Relaxed structures from a DFT study of these cases:
- AlCl3 adsorbed on a full inhibitor layer of (dimethylamino)trimethylsilane (bound by SiMe3(NMe2) → SiC5H14N* + ½ H2; 1.9 per nm²) on bare Ru(0001)
- the reaction AlCl3 → AlCl2* + Cl* at a full inhibitor layer of (dimethylamino)trimethylsilane (bound by SiMe3(NMe2) → SiC5H14N* + ½ H2; 1.9 per nm²) on bare Ru(0001)
- the reaction [C5H14NSi]* + AlCl3 → Cl* + [C5H14NSi]AlCl2* at a full inhibitor layer of (dimethylamino)trimethylsilane (bound by SiMe3(NMe2) → SiC5H14N* + ½ H2; 1.9 per nm²) on bare Ru(0001)
- AlCl3 adsorbed on a full inhibitor layer of (dimethylamino)trimethylsilane (bound by SiMe3(NMe2) → SiC5H14N* + ½ H2; 1.9 per nm²), less one molecule per cell, on bare Ru(0001)
- the reaction AlCl3 → AlCl2* + Cl* at a full inhibitor layer of (dimethylamino)trimethylsilane (bound by SiMe3(NMe2) → SiC5H14N* + ½ H2; 1.9 per nm²), less one molecule per cell, on bare Ru(0001)

They can include metastable forms and reference structures, such as a clean host or a free molecule. Learned potentials proposed many of the starting structures, and made any amorphous part.

A slab (AlC15Cl3H42N3Ru100Si3), relaxed in r2SCAN+rVV10 with the first 50 atoms held:
167
Lattice="13.485 0 0 -6.7425 11.6784 0 0 0 27.5" pbc="T T F"
Ru 0 1.557 6
Ru 2.697 1.557 6
Ru 5.394 1.557 6
Ru 8.091 1.557 6
Ru 10.788 1.557 6
Ru -1.349 3.893 6
Ru 1.348 3.893 6
Ru 4.045 3.893 6
Ru 6.742 3.893 6
Ru 9.439 3.893 6
Ru -2.697 6.229 6
Ru 0 6.229 6
Ru 2.697 6.229 6
Ru 5.394 6.229 6
Ru 8.091 6.229 6
Ru -4.046 8.564 6
Ru -1.349 8.564 6
Ru 1.348 8.564 6
Ru 4.045 8.564 6
Ru 6.742 8.564 6
Ru -5.394 10.9 6
Ru -2.697 10.9 6
Ru 0 10.9 6
Ru 2.697 10.9 6
Ru 5.394 10.9 6
Ru 1.348 0.779 8.126
Ru 4.045 0.779 8.126
Ru 6.742 0.779 8.126
Ru 9.439 0.779 8.126
Ru 12.136 0.779 8.126
Ru 0 3.114 8.126
Ru 2.697 3.114 8.126
Ru 5.394 3.114 8.126
Ru 8.091 3.114 8.126
Ru 10.788 3.114 8.126
Ru -1.349 5.45 8.126
Ru 1.348 5.45 8.126
Ru 4.045 5.45 8.126
Ru 6.742 5.45 8.126
Ru 9.439 5.45 8.126
Ru -2.697 7.786 8.126
Ru 0 7.786 8.126
Ru 2.697 7.786 8.126
Ru 5.394 7.786 8.126
Ru 8.091 7.786 8.126
Ru -4.046 10.121 8.126
Ru -1.349 10.121 8.126
Ru 1.348 10.121 8.126
Ru 4.045 10.121 8.126
Ru 6.742 10.121 8.126
Ru 2.702 1.56 10.245
Ru 0.002 6.226 10.243
Ru -1.342 8.566 10.246
Ru 1.347 8.564 10.247
Ru -2.675 10.896 10.229
Ru 0.004 10.894 10.238
Ru 0.012 1.571 10.258
Ru 5.391 1.564 10.259
Ru 8.094 1.563 10.251
Ru 10.787 1.553 10.258
Ru -1.339 3.892 10.251
Ru 1.341 3.886 10.265
Ru 4.046 3.9 10.252
Ru 6.739 3.897 10.258
Ru 9.438 3.889 10.257
Ru -2.699 6.224 10.251
Ru 2.696 6.227 10.255
Ru 5.396 6.226 10.262
Ru 8.078 6.226 10.255
Ru -4.056 8.555 10.251
Ru 4.038 8.566 10.253
Ru 6.738 8.556 10.269
Ru -5.39 10.911 10.255
Ru 2.698 10.898 10.25
Ru 5.389 10.897 10.252
Ru 1.303 0.762 12.336
Ru 4.06 0.766 12.316
Ru 6.771 0.799 12.29
Ru 9.436 0.767 12.301
Ru 12.109 0.762 12.284
Ru 2.714 3.123 12.305
Ru 5.382 3.104 12.289
Ru 8.098 3.081 12.293
Ru 10.762 3.121 12.296
Ru 4.007 5.442 12.287
Ru -1.362 5.485 12.285
Ru 1.368 5.476 12.294
Ru 9.472 5.451 12.281
Ru -2.675 7.755 12.28
Ru 0.004 7.783 12.297
Ru 2.667 7.789 12.298
Ru 5.355 7.797 12.327
Ru 8.111 7.792 12.346
Ru -4.005 10.123 12.283
Ru 1.36 10.115 12.297
Ru 4.02 10.141 12.297
Ru 6.737 10.12 12.283
Ru -0.03 3.137 12.401
Ru 6.745 5.427 12.388
Ru -1.343 10.124 12.36
C -2.489 10.769 14.06
H -3.528 10.309 14.205
H 4.071 0.199 14.268
H 4.623 7.729 14.288
C 0.723 0.405 14.376
H 13.173 0.032 14.526
H 6.541 0.657 14.479
H 11.14 3.526 14.532
C 8.227 7.953 14.479
H 2.943 3.213 14.593
N -0.252 3.192 14.677
H 7.973 3.564 14.654
N 6.79 5.327 14.668
H 11.6 1.823 14.828
H 5.556 3.613 14.752
H 8.895 5.076 14.816
H -0.72 5.25 14.834
H -4.27 7.632 14.831
H 8.106 9.003 14.784
H 0.856 10.1 14.752
H -5.377 11.317 14.831
H 1.014 4.887 14.877
H 4.686 5.151 14.885
C -1.639 2.86 15.068
C 7.973 4.564 15.117
H -0.488 8.12 15.109
C 0.031 4.543 15.208
C 5.598 4.625 15.182
C 5.224 7.833 15.222
Si 6.899 7.02 15.335
H -2.19 7.769 15.328
Si 0.878 1.949 15.38
H 5.326 8.905 15.409
C 2.576 2.712 15.504
C 6.435 0.778 15.569
C -1.354 8.349 15.732
Si -1.821 10.146 15.72
H 5.512 1.316 15.78
H 3.304 1.937 15.76
C 0.927 10.392 15.808
H 7.287 1.358 15.929
H 1.785 11.052 15.932
H 4.552 7.425 15.986
H 11.686 3.024 16.142
H 7.972 4.432 16.206
N -0.319 11.118 16.222
H 2.599 3.454 16.307
H 5.627 4.528 16.276
H -0.008 4.551 16.307
H 1.057 9.501 16.42
H -4.018 9.771 16.637
H -1.166 8.018 16.757
C -3.194 10.424 16.947
H -3.561 11.451 16.953
C 0.334 1.626 17.147
H -0.601 1.065 17.205
C 7.261 6.872 17.171
H 8.282 6.546 17.376
H 1.103 1.029 17.645
H 7.145 7.863 17.619
H 0.217 2.54 17.735
H 6.578 6.203 17.701
H -2.924 10.155 17.969
Al -0.136 11.499 18.167
Cl 8.538 0.693 18.363
Cl 5.088 1.237 18.627
Cl -0.293 9.607 19.113

A slab (AlC15Cl3H42N3Ru100Si3), relaxed in r2SCAN+rVV10 with the first 50 atoms held:
167
Lattice="13.485 0 0 -6.7425 11.6784 0 0 0 27.5" pbc="T T F"
Ru 0 1.557 6
Ru 2.697 1.557 6
Ru 5.394 1.557 6
Ru 8.091 1.557 6
Ru 10.788 1.557 6
Ru -1.349 3.893 6
Ru 1.348 3.893 6
Ru 4.045 3.893 6
Ru 6.742 3.893 6
Ru 9.439 3.893 6
Ru -2.697 6.229 6
Ru 0 6.229 6
Ru 2.697 6.229 6
Ru 5.394 6.229 6
Ru 8.091 6.229 6
Ru -4.046 8.564 6
Ru -1.349 8.564 6
Ru 1.348 8.564 6
Ru 4.045 8.564 6
Ru 6.742 8.564 6
Ru -5.394 10.9 6
Ru -2.697 10.9 6
Ru 0 10.9 6
Ru 2.697 10.9 6
Ru 5.394 10.9 6
Ru 1.348 0.779 8.126
Ru 4.045 0.779 8.126
Ru 6.742 0.779 8.126
Ru 9.439 0.779 8.126
Ru 12.136 0.779 8.126
Ru 0 3.114 8.126
Ru 2.697 3.114 8.126
Ru 5.394 3.114 8.126
Ru 8.091 3.114 8.126
Ru 10.788 3.114 8.126
Ru -1.349 5.45 8.126
Ru 1.348 5.45 8.126
Ru 4.045 5.45 8.126
Ru 6.742 5.45 8.126
Ru 9.439 5.45 8.126
Ru -2.697 7.786 8.126
Ru 0 7.786 8.126
Ru 2.697 7.786 8.126
Ru 5.394 7.786 8.126
Ru 8.091 7.786 8.126
Ru -4.046 10.121 8.126
Ru -1.349 10.121 8.126
Ru 1.348 10.121 8.126
Ru 4.045 10.121 8.126
Ru 6.742 10.121 8.126
Ru 2.703 1.56 10.238
Ru 4.046 3.895 10.248
Ru -2.689 6.219 10.245
Ru 0.001 6.227 10.249
Ru 1.348 8.562 10.249
Ru 6.732 8.563 10.238
Ru -2.679 10.887 10.231
Ru 0.003 10.893 10.241
Ru 2.698 10.899 10.246
Ru 5.386 10.896 10.249
Ru 0.011 1.57 10.254
Ru 5.396 1.559 10.254
Ru 8.093 1.559 10.258
Ru 10.785 1.559 10.251
Ru -1.341 3.889 10.252
Ru 1.346 3.883 10.265
Ru 6.742 3.903 10.261
Ru 9.438 3.885 10.252
Ru 2.696 6.226 10.258
Ru 5.397 6.233 10.262
Ru 8.075 6.229 10.254
Ru -4.063 8.568 10.255
Ru -1.338 8.565 10.253
Ru 4.044 8.564 10.256
Ru -5.385 10.907 10.26
Ru 12.139 0.746 12.303
Ru 1.291 0.775 12.33
Ru 4.057 0.765 12.31
Ru 6.77 0.798 12.291
Ru 9.43 0.777 12.3
Ru 2.723 3.114 12.297
Ru 5.371 3.099 12.286
Ru 8.097 3.077 12.298
Ru 10.761 3.106 12.292
Ru 4.023 5.443 12.297
Ru -1.322 5.466 12.279
Ru 1.357 5.466 12.296
Ru 9.461 5.456 12.301
Ru 8.122 7.749 12.333
Ru -2.698 7.763 12.285
Ru 0.015 7.783 12.304
Ru 2.699 7.787 12.304
Ru 5.372 7.807 12.295
Ru -4.011 10.135 12.32
Ru 1.363 10.118 12.3
Ru 4.019 10.098 12.301
Ru 6.752 10.108 12.297
Ru -0.011 3.155 12.416
Ru 6.701 5.445 12.403
Ru -1.345 10.126 12.362
C 0.089 0.304 14.069
C 9.144 6.927 14.051
C -2.47 10.707 14.095
H 12.433 0.479 14.184
H 9.524 5.837 14.179
H -3.532 10.292 14.248
H 4.15 0.128 14.318
H -3.501 7.511 14.481
H 6.938 10.969 14.51
H 6.353 0.842 14.657
N -0.128 3.165 14.724
N 6.676 5.459 14.725
H 0.972 10.423 14.749
H 2.988 2.333 14.848
H 11.354 2.433 14.798
H 6.477 3.366 14.787
H -1.968 4.2 14.752
H 8.154 3.927 14.87
H 4.663 4.836 14.865
H 0.108 5.254 14.936
H 4.885 6.593 14.929
H -0.104 8.224 14.904
H 6.077 8.63 14.902
H 1.625 4.344 14.967
C -1.538 3.278 15.164
C 7.133 4.136 15.208
Si 0.612 1.608 15.311
C 0.584 4.334 15.294
C 5.302 5.639 15.253
Si 7.761 6.8 15.309
H -1.671 7.559 15.353
C -0.924 8.309 15.624
C 2.419 1.881 15.667
C 6.775 8.333 15.69
Si -1.697 10.002 15.682
C 6.247 0.837 15.752
H 7.479 9.161 15.828
C 0.99 10.617 15.831
H 2.869 0.908 15.879
H 5.275 1.25 16.023
H 1.747 11.374 16.031
H 7.034 1.464 16.175
H -1.612 3.315 16.258
H 7.095 4.073 16.303
N -0.346 11.13 16.282
H 0.542 4.324 16.392
H 5.294 5.587 16.352
H 1.242 9.702 16.363
H -3.811 9.21 16.514
H 2.537 2.488 16.569
H -0.551 8.062 16.623
H 6.225 8.209 16.628
H 9.243 5.449 16.809
H 12.279 0.886 16.893
C 8.532 6.268 16.933
C -3.081 9.913 16.931
C -0.151 1.159 16.962
H -3.59 10.86 17.108
H 0.386 0.291 17.359
H 9.082 7.114 17.355
H -0.052 1.956 17.703
H 7.792 5.966 17.679
H -2.755 9.52 17.895
Al -0.232 11.351 18.259
Cl 8.314 0.757 18.57
Cl 4.809 0.818 18.816
Cl -0.149 9.389 19.063

A slab (C15H42N3Ru100Si3), relaxed in r2SCAN+rVV10 with the first 50 atoms held:
163
Lattice="13.485 0 0 -6.7425 11.6784 0 0 0 25" pbc="T T F"
Ru 0 1.557 6
Ru 2.697 1.557 6
Ru 5.394 1.557 6
Ru 8.091 1.557 6
Ru 10.788 1.557 6
Ru -1.349 3.893 6
Ru 1.348 3.893 6
Ru 4.045 3.893 6
Ru 6.742 3.893 6
Ru 9.439 3.893 6
Ru -2.697 6.229 6
Ru 0 6.229 6
Ru 2.697 6.229 6
Ru 5.394 6.229 6
Ru 8.091 6.229 6
Ru -4.046 8.564 6
Ru -1.349 8.564 6
Ru 1.348 8.564 6
Ru 4.045 8.564 6
Ru 6.742 8.564 6
Ru -5.394 10.9 6
Ru -2.697 10.9 6
Ru 0 10.9 6
Ru 2.697 10.9 6
Ru 5.394 10.9 6
Ru 1.348 0.779 8.126
Ru 4.045 0.779 8.126
Ru 6.742 0.779 8.126
Ru 9.439 0.779 8.126
Ru 12.136 0.779 8.126
Ru 0 3.114 8.126
Ru 2.697 3.114 8.126
Ru 5.394 3.114 8.126
Ru 8.091 3.114 8.126
Ru 10.788 3.114 8.126
Ru -1.349 5.45 8.126
Ru 1.348 5.45 8.126
Ru 4.045 5.45 8.126
Ru 6.742 5.45 8.126
Ru 9.439 5.45 8.126
Ru -2.697 7.786 8.126
Ru 0 7.786 8.126
Ru 2.697 7.786 8.126
Ru 5.394 7.786 8.126
Ru 8.091 7.786 8.126
Ru -4.046 10.121 8.126
Ru -1.349 10.121 8.126
Ru 1.348 10.121 8.126
Ru 4.045 10.121 8.126
Ru 6.742 10.121 8.126
Ru 2.704 1.56 10.239
Ru -1.341 3.889 10.25
Ru 4.046 3.893 10.248
Ru 9.437 3.884 10.248
Ru -2.688 6.219 10.242
Ru 0 6.229 10.247
Ru 6.733 8.561 10.239
Ru -2.681 10.887 10.23
Ru 0 10.895 10.249
Ru 2.7 10.9 10.246
Ru 0.011 1.57 10.254
Ru 5.397 1.559 10.263
Ru 8.092 1.557 10.256
Ru 10.784 1.556 10.255
Ru 1.347 3.882 10.264
Ru 6.74 3.903 10.26
Ru 2.696 6.229 10.258
Ru 5.398 6.232 10.261
Ru 8.075 6.228 10.252
Ru -4.063 8.568 10.253
Ru -1.337 8.567 10.252
Ru 1.348 8.561 10.253
Ru 4.043 8.565 10.252
Ru -5.385 10.908 10.257
Ru 5.385 10.895 10.25
Ru 12.14 0.747 12.306
Ru 1.289 0.778 12.329
Ru 4.056 0.76 12.32
Ru 6.761 0.813 12.302
Ru 9.445 0.79 12.295
Ru 2.724 3.117 12.297
Ru 5.369 3.105 12.288
Ru 8.1 3.083 12.295
Ru 10.759 3.106 12.288
Ru 4.024 5.443 12.296
Ru -1.319 5.47 12.276
Ru 1.359 5.469 12.294
Ru 9.463 5.452 12.295
Ru 8.124 7.746 12.332
Ru -2.698 7.762 12.285
Ru 0.011 7.777 12.302
Ru 2.704 7.781 12.303
Ru 5.37 7.807 12.294
Ru -4.018 10.133 12.322
Ru 1.364 10.113 12.316
Ru 4.033 10.097 12.297
Ru 6.752 10.101 12.291
Ru -0.013 3.16 12.411
Ru 6.703 5.446 12.404
Ru -1.354 10.118 12.362
C 9.185 6.922 14.035
C 0.098 0.336 14.085
C -2.522 10.716 14.067
H 12.44 0.494 14.191
H 9.553 5.826 14.165
H 4.111 0.15 14.284
H -3.578 10.296 14.254
H -3.446 7.499 14.447
H 1.389 10.569 14.354
H 6.961 11.007 14.528
H 6.82 0.991 14.604
N -0.136 3.202 14.728
H -1.986 4.215 14.75
N 6.702 5.484 14.741
H 2.977 2.441 14.832
H 11.356 2.449 14.814
H 6.48 3.393 14.828
H 8.162 3.938 14.876
H 1.601 4.407 14.945
H 4.685 4.889 14.91
H 0.069 5.29 14.944
H 4.927 6.642 14.935
H 6.154 8.683 14.925
H -0.867 7.832 14.957
C -1.545 3.303 15.17
C 7.15 4.161 15.229
Si 0.621 1.655 15.297
C 0.566 4.378 15.29
C 5.338 5.691 15.277
Si 7.81 6.819 15.291
C 1.145 10.329 15.432
H 1.127 9.246 15.532
C 2.426 1.954 15.644
Si -1.618 10.138 15.646
C 6.691 0.694 15.677
C 6.867 8.376 15.695
H 2.899 0.986 15.817
C -1.31 8.307 15.838
H 7.601 9.183 15.797
N -0.085 10.942 15.836
H 5.767 1.16 16.029
H 1.997 10.738 15.989
H -2.233 7.775 16.08
H 7.54 1.133 16.216
H -1.613 3.354 16.265
H 7.129 4.113 16.326
H 0.543 4.362 16.39
H 5.339 5.663 16.377
H 2.536 2.545 16.558
H -0.635 8.173 16.689
H 6.345 8.275 16.651
H 9.263 5.453 16.832
H 12.314 0.928 16.904
C 8.573 6.294 16.93
C -0.118 1.21 16.969
H -3.719 10.365 16.983
C -2.669 10.636 17.125
H 4.113 0.027 17.338
H 9.14 7.14 17.331
H 0.428 0.348 17.365
H -0.022 2.015 17.704
H 7.82 6.031 17.679
H -2.306 10.113 18.014

A slab (AlC15Cl3H42N3Ru100Si3), relaxed in r2SCAN+rVV10 with the first 50 atoms held:
167
Lattice="13.485 0 0 -6.7425 11.6784 0 0 0 27.5" pbc="T T F"
Ru 0 1.557 6
Ru 2.697 1.557 6
Ru 5.394 1.557 6
Ru 8.091 1.557 6
Ru 10.788 1.557 6
Ru -1.349 3.893 6
Ru 1.348 3.893 6
Ru 4.045 3.893 6
Ru 6.742 3.893 6
Ru 9.439 3.893 6
Ru -2.697 6.229 6
Ru 0 6.229 6
Ru 2.697 6.229 6
Ru 5.394 6.229 6
Ru 8.091 6.229 6
Ru -4.046 8.564 6
Ru -1.349 8.564 6
Ru 1.348 8.564 6
Ru 4.045 8.564 6
Ru 6.742 8.564 6
Ru -5.394 10.9 6
Ru -2.697 10.9 6
Ru 0 10.9 6
Ru 2.697 10.9 6
Ru 5.394 10.9 6
Ru 1.348 0.779 8.126
Ru 4.045 0.779 8.126
Ru 6.742 0.779 8.126
Ru 9.439 0.779 8.126
Ru 12.136 0.779 8.126
Ru 0 3.114 8.126
Ru 2.697 3.114 8.126
Ru 5.394 3.114 8.126
Ru 8.091 3.114 8.126
Ru 10.788 3.114 8.126
Ru -1.349 5.45 8.126
Ru 1.348 5.45 8.126
Ru 4.045 5.45 8.126
Ru 6.742 5.45 8.126
Ru 9.439 5.45 8.126
Ru -2.697 7.786 8.126
Ru 0 7.786 8.126
Ru 2.697 7.786 8.126
Ru 5.394 7.786 8.126
Ru 8.091 7.786 8.126
Ru -4.046 10.121 8.126
Ru -1.349 10.121 8.126
Ru 1.348 10.121 8.126
Ru 4.045 10.121 8.126
Ru 6.742 10.121 8.126
Ru 2.678 1.568 10.241
Ru 5.393 1.568 10.249
Ru -1.34 3.892 10.249
Ru 4.046 3.903 10.243
Ru 9.435 3.893 10.246
Ru -2.706 6.212 10.225
Ru -0.001 6.234 10.247
Ru -4.051 8.573 10.235
Ru 1.352 8.57 10.244
Ru -2.709 10.893 10.247
Ru 8.091 1.548 10.262
Ru 0.001 1.568 10.273
Ru 10.787 1.56 10.253
Ru 1.345 3.894 10.257
Ru 6.748 3.897 10.255
Ru 2.699 6.229 10.264
Ru 5.4 6.22 10.256
Ru 8.09 6.217 10.251
Ru -1.341 8.581 10.263
Ru 4.047 8.568 10.268
Ru 6.733 8.567 10.251
Ru -5.394 10.915 10.266
Ru 0.012 10.892 10.25
Ru 2.703 10.881 10.264
Ru 5.391 10.895 10.254
Ru 1.332 0.786 12.343
Ru 4.04 0.801 12.274
Ru 6.712 0.801 12.291
Ru 9.45 0.796 12.271
Ru 12.12 0.801 12.277
Ru 2.721 3.138 12.289
Ru 5.382 3.135 12.272
Ru 8.115 3.087 12.304
Ru 10.785 3.111 12.275
Ru -1.344 5.491 12.27
Ru 1.364 5.477 12.291
Ru 4.028 5.453 12.281
Ru 9.456 5.468 12.35
Ru -2.675 7.769 12.264
Ru -0.004 7.779 12.304
Ru 2.689 7.773 12.305
Ru 5.404 7.774 12.286
Ru 8.086 7.8 12.266
Ru -4.087 10.074 12.318
Ru 6.765 10.091 12.285
Ru -0.005 3.152 12.4
Ru 6.741 5.43 12.39
Ru -1.364 10.139 12.372
Ru 1.367 10.129 12.364
Ru 4.088 10.111 12.41
Cl 5.253 0.143 14.281
H 8.09 2.403 14.436
H 11.935 0.454 14.487
C 1.23 0.6 14.464
C 9.551 5.744 14.476
H 3.067 7.28 14.527
Al -2.271 8.713 14.472
C 1.335 10.41 14.481
H 10.159 0.577 14.638
H 3.191 3.316 14.552
H -2.067 3.826 14.601
H 1.383 5.024 14.608
H 5.466 7.003 14.63
N -0.001 3.403 14.689
H 5.697 3.434 14.703
N 6.686 5.316 14.68
H -0.333 5.499 14.732
H 9.327 6.792 14.721
H 6.282 9.741 14.728
N 4.218 10.289 14.737
H 1.291 11.479 14.73
H 2.184 0.154 14.772
H 4.639 4.863 14.797
H 0.397 9.984 14.844
H -6.277 11.568 14.785
H -2.936 5.572 14.89
C 11.045 0.044 14.998
H 7.177 7.367 14.961
C 5.593 4.442 15.128
C 0.415 4.77 15.064
H 11.81 2.202 15.172
C -1.37 3.239 15.214
C 6.365 6.665 15.164
Si 1.135 2.165 15.41
C 8.337 2.926 15.38
Si 8.279 4.794 15.382
Si 2.676 9.634 15.437
C 5.394 9.667 15.37
C 2.817 2.949 15.522
C 2.718 7.77 15.452
H 1.695 7.429 15.631
H 5.2 8.619 15.55
Cl -3.994 9.441 15.603
H 9.347 2.609 15.652
H 3.527 2.187 15.857
Cl -0.957 8.007 16.042
H 11.169 0.251 16.073
H 7.647 2.528 16.131
H 2.848 3.79 16.219
H 5.569 4.354 16.225
H 0.515 4.876 16.154
H 6.15 6.664 16.243
H -1.441 3.589 16.252
H 3.35 7.391 16.263
H 5.621 10.149 16.329
H -0.402 1.344 17.225
C 0.557 1.863 17.173
C 8.286 5.277 17.199
C 2.619 10.157 17.241
H 8.376 6.357 17.333
H 2.489 11.235 17.363
H 1.297 1.222 17.66
H 9.165 4.823 17.665
H 1.751 9.676 17.701
H 0.477 2.78 17.764
H 7.413 4.927 17.756
H 3.501 9.85 17.81

A slab (AlC15Cl3H42N3Ru100Si3), relaxed in r2SCAN+rVV10 with the first 50 atoms held:
167
Lattice="13.485 0 0 -6.7425 11.6784 0 0 0 27.5" pbc="T T F"
Ru 0 1.557 6
Ru 2.697 1.557 6
Ru 5.394 1.557 6
Ru 8.091 1.557 6
Ru 10.788 1.557 6
Ru -1.349 3.893 6
Ru 1.348 3.893 6
Ru 4.045 3.893 6
Ru 6.742 3.893 6
Ru 9.439 3.893 6
Ru -2.697 6.229 6
Ru 0 6.229 6
Ru 2.697 6.229 6
Ru 5.394 6.229 6
Ru 8.091 6.229 6
Ru -4.046 8.564 6
Ru -1.349 8.564 6
Ru 1.348 8.564 6
Ru 4.045 8.564 6
Ru 6.742 8.564 6
Ru -5.394 10.9 6
Ru -2.697 10.9 6
Ru 0 10.9 6
Ru 2.697 10.9 6
Ru 5.394 10.9 6
Ru 1.348 0.779 8.126
Ru 4.045 0.779 8.126
Ru 6.742 0.779 8.126
Ru 9.439 0.779 8.126
Ru 12.136 0.779 8.126
Ru 0 3.114 8.126
Ru 2.697 3.114 8.126
Ru 5.394 3.114 8.126
Ru 8.091 3.114 8.126
Ru 10.788 3.114 8.126
Ru -1.349 5.45 8.126
Ru 1.348 5.45 8.126
Ru 4.045 5.45 8.126
Ru 6.742 5.45 8.126
Ru 9.439 5.45 8.126
Ru -2.697 7.786 8.126
Ru 0 7.786 8.126
Ru 2.697 7.786 8.126
Ru 5.394 7.786 8.126
Ru 8.091 7.786 8.126
Ru -4.046 10.121 8.126
Ru -1.349 10.121 8.126
Ru 1.348 10.121 8.126
Ru 4.045 10.121 8.126
Ru 6.742 10.121 8.126
Ru 2.696 1.569 10.216
Ru 5.394 1.555 10.238
Ru 8.101 1.552 10.248
Ru -1.341 3.887 10.25
Ru 4.043 3.9 10.244
Ru 6.752 3.895 10.246
Ru 9.439 3.885 10.232
Ru -2.706 6.203 10.219
Ru -0.009 6.237 10.249
Ru 2.703 6.224 10.243
Ru 1.348 8.58 10.216
Ru 0.019 10.899 10.23
Ru 0.01 1.574 10.253
Ru 10.789 1.552 10.256
Ru 1.346 3.887 10.255
Ru 5.403 6.229 10.259
Ru 8.089 6.212 10.266
Ru -4.051 8.567 10.256
Ru -1.349 8.571 10.275
Ru 4.052 8.574 10.272
Ru 6.739 8.563 10.274
Ru -5.389 10.907 10.263
Ru -2.715 10.891 10.257
Ru 2.704 10.896 10.26
Ru 5.388 10.894 10.272
Ru 1.313 0.797 12.312
Ru 4.037 0.793 12.273
Ru 6.766 0.781 12.279
Ru 9.432 0.802 12.299
Ru 12.158 0.798 12.302
Ru 2.708 3.125 12.276
Ru 5.369 3.12 12.267
Ru 8.14 3.095 12.275
Ru 10.771 3.122 12.286
Ru 1.352 5.444 12.274
Ru 4.016 5.447 12.278
Ru -1.355 5.468 12.275
Ru -2.655 7.748 12.278
Ru 8.09 7.729 12.328
Ru 0.007 7.799 12.345
Ru 2.702 7.762 12.296
Ru 5.392 7.776 12.299
Ru 1.373 10.083 12.345
Ru 6.747 10.112 12.291
Ru -1.337 10.16 12.347
Ru 0.006 3.184 12.402
Ru 6.695 5.388 12.401
Ru 9.419 5.466 12.359
Ru -4.083 10.101 12.372
Ru 4.043 10.146 12.425
C 1.476 8.643 13.984
C 0.207 0.509 14.099
H 2.292 7.81 14.126
Cl 5.352 0.126 14.238
H 12.579 0.783 14.174
C 8.984 6.456 14.222
H 8.314 7.383 14.276
H 5.211 3.276 14.376
H 0.564 8.115 14.378
Al -2.295 8.972 14.37
H 7.015 11.178 14.538
H 6.949 2.833 14.605
H 3.142 2.56 14.67
N 0.054 3.343 14.712
N 6.512 4.916 14.727
H -3.567 6.797 14.695
H -1.787 4.37 14.789
H 1.808 4.543 14.798
H 0.271 5.439 14.839
H 4.497 5.558 14.752
H 4.391 8.04 14.772
H 11.556 2.614 14.934
C 6.155 3.506 14.928
H 5.767 9.143 14.908
N 3.86 10.057 14.894
Cl -4.182 10.021 14.981
H 9.244 3.142 15.106
H 8.071 0.366 15.166
C -1.323 3.476 15.223
C 0.787 4.537 15.189
H 5.696 6.768 15.246
H 10.565 0.462 15.305
Si 0.827 1.806 15.294
C 5.432 5.721 15.312
C 4.748 8.946 15.262
Si 8.123 5.361 15.438
Si 2.148 9.685 15.377
C 2.648 2.092 15.53
H 3.141 1.131 15.691
C 4.28 11.228 15.69
H 5.36 11.317 15.655
C 9.006 3.801 15.945
C 1.301 11.248 15.912
H 5.913 3.292 15.98
H 0.258 11.017 16.132
H -1.327 3.573 16.317
H 0.818 4.568 16.288
Cl -1.434 8.415 16.263
H 4.78 8.781 16.349
H 2.812 2.719 16.413
H 9.938 4.083 16.441
H 5.26 5.457 16.365
H 8.408 3.244 16.671
H 2.621 7.605 16.708
H 4.008 11.105 16.748
H 7.355 7.295 16.845
H 1.758 11.606 16.839
C 2.219 8.601 16.911
C 0.198 1.453 17.032
C 7.851 6.338 17.018
H 12.603 1.325 17.107
H 1.199 8.477 17.281
H 0.668 0.53 17.386
H 8.836 6.565 17.438
H 0.491 2.247 17.725
H 2.809 9.047 17.717
H 7.289 5.789 17.778
